Relaxed structures from a DFT study of one Hf atom on free-standing monolayer 1H-MoS2 with a 21.8° tilt boundary of pentagons and heptagons, with Mo-Mo bonds

They can include metastable forms and reference structures, such as a clean host or a free molecule. Learned potentials proposed many of the starting structures, and made any amorphous part.

A slab (HfMo40S80), relaxed in r2SCAN+rVV10:
121
Lattice="16.932 0 0 0 20.971 0 0 0 17" pbc="T T F"
S 2.398 7.438 6.728
S 10.843 7.425 6.735
S 4.835 9.441 6.679
S 13.261 9.452 6.657
S 4.837 11.538 6.688
S 13.261 11.525 6.665
S 2.398 13.539 6.746
S 3.59 1.429 6.768
S 12.171 1.422 6.788
S 9.026 2.257 6.788
S 0.507 2.406 6.803
S 6.094 3.282 6.813
S 14.57 3.367 6.838
S 2.998 4.432 6.794
S 11.47 4.41 6.814
S 8.448 5.457 6.774
S 16.914 5.519 6.795
S 5.467 6.456 6.763
S 13.919 6.525 6.794
S 7.881 8.707 6.808
S 16.346 8.713 6.793
S 1.902 10.491 6.759
S 10.36 10.491 6.753
S 7.881 12.274 6.821
S 16.345 12.266 6.804
S 10.842 13.553 6.754
S 13.918 14.448 6.815
S 5.467 14.518 6.786
S 8.447 15.516 6.799
S 16.913 15.452 6.815
S 2.998 16.538 6.815
S 11.468 16.558 6.837
S 6.093 17.684 6.834
S 0.506 18.559 6.815
S 9.027 18.708 6.807
S 3.589 19.534 6.777
S 12.169 19.54 6.798
S 14.568 17.599 6.856
S 6.536 20.965 6.869
S 15.199 20.967 7.034
Mo 9.627 4.083 8.346
Mo 6.669 5.07 8.331
Mo 3.634 6.137 8.327
Mo 12.077 6.145 8.339
Mo 9.059 7.203 8.325
Mo 0.609 7.254 8.331
Mo 6.089 8.187 8.318
Mo 14.582 8.277 8.33
Mo 3.018 9.075 8.319
Mo 11.456 9.075 8.328
Mo 0.117 10.486 8.325
Mo 8.617 10.487 8.327
Mo 3.019 11.896 8.329
Mo 11.457 11.896 8.338
Mo 14.583 12.693 8.344
Mo 6.089 12.783 8.334
Mo 0.609 13.716 8.349
Mo 9.059 13.769 8.346
Mo 3.634 14.833 8.349
Mo 4.614 0 8.387
Mo 13.188 0 8.425
Mo 10.432 1.166 8.378
Mo 1.824 1.274 8.369
Mo 7.242 1.81 8.358
Mo 15.735 1.989 8.441
Mo 4.255 3.095 8.351
Mo 12.758 3.118 8.38
Mo 1.18 4.167 8.37
Mo 15.127 5.154 8.362
Mo 12.078 14.825 8.363
Mo 15.128 15.816 8.383
Mo 6.668 15.901 8.355
Mo 1.181 16.804 8.389
Mo 9.627 16.887 8.37
Mo 4.255 17.877 8.369
Mo 12.758 17.852 8.398
Mo 7.241 19.16 8.372
Mo 1.823 19.698 8.376
Mo 10.434 19.805 8.391
Mo 15.736 18.981 8.453
S 7.874 8.708 9.836
S 7.875 12.256 9.849
S 6.552 0.005 9.874
S 9.011 2.288 9.928
S 6.098 3.307 9.877
S 14.536 3.433 9.948
S 11.45 4.443 9.894
S 3.031 4.469 9.895
S 8.438 5.476 9.889
S 16.914 5.572 9.906
S 5.47 6.47 9.883
S 13.91 6.553 9.89
S 10.832 7.436 9.924
S 2.406 7.45 9.919
S 16.347 8.723 9.86
S 1.905 10.481 9.886
S 10.354 10.48 9.906
S 16.348 12.24 9.871
S 2.407 13.514 9.936
S 10.834 13.529 9.943
S 13.912 14.413 9.911
S 5.47 14.496 9.905
S 16.915 15.398 9.927
S 8.439 15.494 9.914
S 3.031 16.504 9.916
S 11.452 16.529 9.917
S 6.096 17.668 9.898
S 9.011 18.69 9.946
S 15.107 0.004 10.009
S 3.59 1.476 9.968
S 12.122 1.458 9.999
S 4.834 9.433 9.961
S 13.257 9.446 10.004
S 4.835 11.528 9.97
S 13.257 11.516 10.012
S 14.538 17.541 9.966
S 3.588 19.505 9.978
S 12.125 19.519 10.01
S 0.522 2.514 10.052
S 0.523 18.463 10.065
Hf 0.554 0.004 10.343

A slab (HfMo40S80), relaxed in r2SCAN+rVV10:
121
Lattice="16.932 0 0 0 20.971 0 0 0 17" pbc="T T F"
S 4.846 9.439 6.639
S 4.846 11.535 6.643
S 3.569 1.442 6.718
S 12.144 1.425 6.733
S 9.005 2.264 6.734
S 8.445 5.46 6.732
S 5.462 6.462 6.725
S 2.39 7.435 6.701
S 10.857 7.418 6.698
S 13.299 9.438 6.656
S 1.93 10.488 6.708
S 10.388 10.487 6.706
S 13.299 11.535 6.66
S 2.391 13.538 6.709
S 10.857 13.555 6.706
S 5.462 14.51 6.734
S 8.445 15.511 6.742
S 9.006 18.704 6.74
S 3.57 19.525 6.721
S 12.144 19.542 6.737
S 0.498 2.387 6.783
S 6.082 3.295 6.764
S 14.562 3.339 6.805
S 2.983 4.438 6.766
S 11.462 4.401 6.774
S 16.914 5.501 6.778
S 13.921 6.469 6.752
S 7.896 8.707 6.766
S 16.351 8.723 6.783
S 7.896 12.267 6.771
S 16.352 12.251 6.788
S 13.921 14.502 6.761
S 16.914 15.47 6.787
S 2.983 16.532 6.776
S 11.462 16.568 6.783
S 14.562 17.629 6.812
S 6.083 17.674 6.772
S 0.499 18.581 6.787
S 6.53 20.969 6.806
S 15.169 -0.001 6.991
Mo 4.617 0 8.329
Mo 1.837 1.224 8.318
Mo 10.405 1.166 8.32
Mo 7.225 1.814 8.303
Mo 4.251 3.096 8.306
Mo 12.743 3.1 8.342
Mo 9.616 4.077 8.302
Mo 6.664 5.075 8.288
Mo 15.121 5.113 8.338
Mo 3.634 6.139 8.296
Mo 12.079 6.123 8.305
Mo 0.608 7.244 8.307
Mo 9.067 7.2 8.284
Mo 6.101 8.19 8.277
Mo 14.555 8.201 8.3
Mo 3.027 9.076 8.285
Mo 11.471 9.069 8.289
Mo 0.182 10.486 8.293
Mo 8.641 10.486 8.281
Mo 3.028 11.895 8.289
Mo 11.471 11.901 8.293
Mo 6.101 12.78 8.285
Mo 14.555 12.769 8.306
Mo 0.609 13.727 8.315
Mo 9.067 13.771 8.292
Mo 3.634 14.832 8.306
Mo 12.079 14.848 8.314
Mo 6.664 15.896 8.298
Mo 15.122 15.857 8.347
Mo 9.616 16.893 8.311
Mo 4.252 17.874 8.313
Mo 12.743 17.87 8.349
Mo 7.225 19.157 8.309
Mo 1.838 19.747 8.32
Mo 10.405 19.805 8.324
Mo 13.145 0 8.37
Mo 15.712 1.972 8.418
Mo 1.179 4.146 8.351
Mo 1.178 16.825 8.36
Mo 15.712 18.999 8.422
S 6.549 0.002 9.817
S 6.09 3.31 9.832
S 8.436 5.476 9.846
S 5.475 6.476 9.845
S 7.891 8.711 9.792
S 16.349 8.74 9.813
S 16.35 12.228 9.818
S 7.892 12.257 9.797
S 6.091 17.662 9.841
S 3.604 1.468 9.912
S 8.989 2.282 9.877
S 14.518 3.404 9.928
S 11.434 4.429 9.856
S 3.037 4.466 9.863
S 16.91 5.558 9.881
S 13.902 6.502 9.874
S 10.84 7.431 9.884
S 2.406 7.452 9.889
S 4.852 9.436 9.921
S 13.287 9.437 9.935
S 1.937 10.483 9.867
S 10.378 10.483 9.865
S 4.853 11.53 9.924
S 13.287 11.529 9.938
S 2.407 13.516 9.896
S 10.841 13.537 9.892
S 5.475 14.493 9.854
S 13.903 14.467 9.882
S 16.911 15.412 9.89
S 8.437 15.494 9.856
S 3.037 16.506 9.872
S 11.435 16.542 9.865
S 14.519 17.568 9.934
S 8.99 18.691 9.883
S 3.604 19.506 9.915
S 15.024 0.001 9.977
S 12.08 1.449 9.953
S 0.532 2.462 10.024
S 0.532 18.512 10.028
S 12.081 19.525 9.956
Hf 0.415 0.002 10.361

A slab (HfMo40S80), relaxed in r2SCAN+rVV10:
121
Lattice="16.932 0 0 0 20.971 0 0 0 17" pbc="T T F"
S 4.817 9.396 6.547
S 13.259 9.438 6.521
S 4.865 11.492 6.532
S 13.268 11.508 6.503
S 2.373 7.4 6.64
S 10.821 7.423 6.619
S 1.914 10.453 6.624
S 10.361 10.488 6.6
S 7.912 12.284 6.649
S 2.437 13.498 6.579
S 10.865 13.561 6.59
S 13.925 14.39 6.64
S 5.513 14.489 6.614
S 0.025 15.408 6.641
S 8.488 15.535 6.638
S 3.053 16.493 6.636
S 0.636 18.504 6.614
S 3.584 19.528 6.626
S 6.546 0.002 6.731
S 3.529 1.434 6.685
S 9.007 2.275 6.686
S 6.057 3.288 6.703
S 2.936 4.409 6.742
S 8.422 5.462 6.671
S 5.423 6.428 6.657
S 13.895 6.544 6.708
S 7.853 8.713 6.68
S 16.351 8.682 6.691
S 16.367 12.227 6.651
S 11.511 16.592 6.72
S 14.533 17.49 6.658
S 6.136 17.688 6.666
S 9.084 18.733 6.687
S 12.194 1.428 6.82
S 0.452 2.382 6.815
S 14.515 3.412 6.842
S 11.452 4.416 6.752
S 16.901 5.487 6.757
S 12.271 19.606 6.809
S 15.283 20.96 7.477
Mo 7.21 1.822 8.239
Mo 6.641 5.071 8.225
Mo 3.607 6.119 8.25
Mo 9.034 7.223 8.207
Mo 6.065 8.162 8.196
Mo 14.569 8.304 8.223
Mo 3.013 9.052 8.205
Mo 11.444 9.085 8.194
Mo 0.133 10.47 8.194
Mo 8.618 10.517 8.174
Mo 3.048 11.867 8.174
Mo 11.464 11.899 8.178
Mo 14.595 12.658 8.185
Mo 6.123 12.753 8.167
Mo 0.646 13.684 8.182
Mo 9.082 13.779 8.181
Mo 3.681 14.799 8.175
Mo 12.103 14.814 8.208
Mo 15.151 15.735 8.201
Mo 6.701 15.892 8.184
Mo 1.244 16.764 8.21
Mo 9.654 16.89 8.235
Mo 4.287 17.847 8.193
Mo 15.852 18.715 8.222
Mo 7.267 19.161 8.228
Mo 4.63 20.953 8.248
Mo 1.828 1.21 8.328
Mo 10.37 1.166 8.299
Mo 4.237 3.091 8.26
Mo 9.593 4.104 8.258
Mo 15.093 5.222 8.316
Mo 12.043 6.177 8.254
Mo 0.601 7.242 8.261
Mo 12.815 17.835 8.316
Mo 1.869 19.717 8.262
Mo 10.458 19.792 8.317
Mo 12.699 3.176 8.382
Mo 1.144 4.134 8.352
Mo 15.654 2.153 8.543
Mo 13.132 0.078 8.574
S 7.851 8.745 9.699
S 16.366 12.233 9.718
S 7.901 12.276 9.693
S 5.509 14.472 9.73
S 0.025 15.366 9.748
S 3.08 16.467 9.742
S 6.117 17.648 9.731
S 6.557 20.96 9.743
S 8.943 2.309 9.829
S 6.077 3.31 9.777
S 3.022 4.448 9.834
S 11.375 4.517 9.842
S 8.402 5.507 9.785
S 5.454 6.465 9.787
S 13.867 6.634 9.813
S 2.402 7.453 9.836
S 10.792 7.482 9.813
S 16.339 8.745 9.756
S 4.83 9.42 9.837
S 1.921 10.485 9.754
S 10.349 10.506 9.756
S 4.866 11.511 9.815
S 2.445 13.495 9.77
S 10.848 13.531 9.782
S 13.935 14.37 9.751
S 8.456 15.49 9.758
S 11.478 16.499 9.787
S 14.615 17.434 9.817
S 9.01 18.667 9.828
S 3.636 19.462 9.817
Hf 16.701 20.798 9.778
S 3.626 1.439 9.858
S 16.9 5.582 9.867
S 13.237 9.468 9.881
S 13.256 11.533 9.867
S 11.918 1.542 9.999
S 14.462 3.632 9.972
S 0.624 18.46 9.964
S 12.115 19.471 9.997
S 0.586 2.376 10.072
S 14.638 0.728 10.497

A slab (HfMo40S80), relaxed in r2SCAN+rVV10:
121
Lattice="16.932 0 0 0 20.971 0 0 0 17" pbc="T T F"
S 3.911 1.445 6.826
S 4.76 9.448 6.825
S 13.25 9.451 6.822
S 4.76 11.521 6.824
S 13.25 11.519 6.822
S 3.911 19.526 6.826
S 12.037 1.466 6.896
S 9.035 2.377 6.896
S 6.173 3.418 6.947
S 14.434 3.467 6.865
S 11.431 4.477 6.939
S 8.45 5.54 6.933
S 2.358 7.418 6.906
S 10.838 7.46 6.898
S 1.848 10.485 6.939
S 10.323 10.485 6.939
S 10.838 13.511 6.897
S 2.358 13.552 6.905
S 8.45 15.431 6.932
S 11.431 16.494 6.938
S 14.434 17.503 6.864
S 6.173 17.554 6.947
S 9.035 18.594 6.895
S 12.038 19.505 6.895
S 6.841 0.001 7.008
S 14.913 0 6.961
S 0.53 2.122 6.994
S 3.008 4.399 6.958
S 16.917 5.421 6.956
S 5.435 6.537 6.951
S 13.908 6.55 6.955
S 7.847 8.714 6.968
S 16.334 8.681 6.971
S 7.847 12.257 6.967
S 16.334 12.289 6.971
S 5.435 14.433 6.95
S 13.909 14.421 6.954
S 16.918 15.55 6.955
S 3.009 16.572 6.957
S 0.53 18.849 6.994
Hf 0.005 0 8.492
Mo 4.945 0 8.494
Mo 13.036 0 8.494
Mo 2.345 1.191 8.495
Mo 10.322 1.181 8.495
Mo 7.34 1.937 8.495
Mo 15.405 2.099 8.494
Mo 4.388 3.149 8.496
Mo 12.677 3.159 8.496
Mo 1.184 4.023 8.496
Mo 9.624 4.148 8.497
Mo 15.084 5.127 8.497
Mo 6.691 5.172 8.498
Mo 3.597 6.131 8.498
Mo 12.062 6.171 8.499
Mo 0.581 7.185 8.499
Mo 9.059 7.253 8.499
Mo 6.083 8.276 8.5
Mo 14.567 8.279 8.5
Mo 2.962 9.069 8.501
Mo 11.451 9.084 8.501
Mo 0.077 10.485 8.5
Mo 8.542 10.486 8.501
Mo 2.962 11.902 8.5
Mo 11.451 11.887 8.5
Mo 6.083 12.694 8.499
Mo 14.567 12.692 8.499
Mo 9.059 13.718 8.499
Mo 0.581 13.786 8.498
Mo 3.598 14.84 8.497
Mo 12.062 14.799 8.497
Mo 6.691 15.799 8.497
Mo 15.085 15.844 8.496
Mo 9.625 16.823 8.496
Mo 1.184 16.948 8.495
Mo 4.388 17.822 8.495
Mo 12.677 17.812 8.495
Mo 15.405 18.871 8.494
Mo 7.34 19.034 8.494
Mo 2.345 19.78 8.495
Mo 10.322 19.79 8.494
S 6.841 0 9.98
S 14.914 0 10.024
S 0.529 2.12 9.994
S 6.172 3.415 10.045
S 3.008 4.397 10.035
S 16.917 5.418 10.039
S 5.435 6.535 10.047
S 13.909 6.548 10.043
S 7.847 8.712 10.033
S 16.335 8.68 10.029
S 7.848 12.259 10.032
S 16.335 12.291 10.028
S 5.435 14.436 10.046
S 13.909 14.423 10.042
S 16.918 15.553 10.038
S 3.008 16.574 10.034
S 6.173 17.556 10.044
S 0.529 18.85 9.993
S 12.037 1.465 10.093
S 9.034 2.375 10.095
S 14.434 3.464 10.127
S 11.431 4.474 10.055
S 8.45 5.537 10.063
S 2.358 7.416 10.093
S 10.838 7.457 10.101
S 1.848 10.486 10.062
S 10.323 10.486 10.062
S 10.838 13.514 10.1
S 2.358 13.555 10.092
S 8.45 15.434 10.062
S 11.431 16.496 10.054
S 14.435 17.506 10.126
S 9.035 18.596 10.094
S 12.038 19.506 10.093
S 3.912 1.444 10.164
S 4.76 9.448 10.176
S 13.25 9.451 10.178
S 4.761 11.522 10.176
S 13.251 11.52 10.178
S 3.912 19.527 10.164
